Relaxed structures from a DFT study of a free-standing 0.62 nm diameter [110] nanowire of CoSi2 (Fm-3m); 9 atoms per repeat

They can include metastable forms, forms that only their symmetry keeps from distorting, and reference structures, such as a clean host or a free molecule. Many lattices were held, and may come from another functional.

A wire (3 Co and 6 Si atoms), relaxed in PBEsol:
9
Lattice="3.757 0 0 0 16 0 0 -8 13.8564" pbc="T F F"
Si 1.878 3.705 4.611
Co 0 4.819 5.269
Si 0 2.734 6.034
Si 1.878 5.836 6.03
Si 1.878 1.717 7.424
Si 0 4.861 7.537
Co 1.878 5.851 8.236
Co 0 2.71 8.253
Si 1.878 3.766 8.959

A wire (3 Co and 6 Si atoms, spin-polarized), relaxed in r2SCAN:
9
Lattice="3.757 0 0 0 16 0 0 -8 13.8564" pbc="T F F"
Si 1.879 4.196 4.229
Co 3.757 4.586 5.245
Si 1.878 5.729 6.027
Si 0 2.63 6.195
Si 1.879 1.716 7.476
Si 0 4.825 7.544
Co 1.879 5.856 8.197
Co 0 2.657 8.456
Si 1.879 3.804 8.986
